Relaxed crystal structures

RuZn (Pm-3m), relaxed in r2SCAN:
{"group": "Pm-3m", "cell": {"a": 2.999}, "sites": [["Ru", "1a", 0, 0, 0], ["Zn", "1b", 0.5, 0.5, 0.5]]}

IrZn (C2/m), relaxed in r2SCAN:
{"group": "I2/m", "cell": {"a": 4.511, "b": 2.777, "c": 8.886, "beta": 85.71}, "sites": [["Ir", "4i", 0.1598, 0, 0.135], ["Zn", "4i", 0.8255, 0, 0.3864]]}
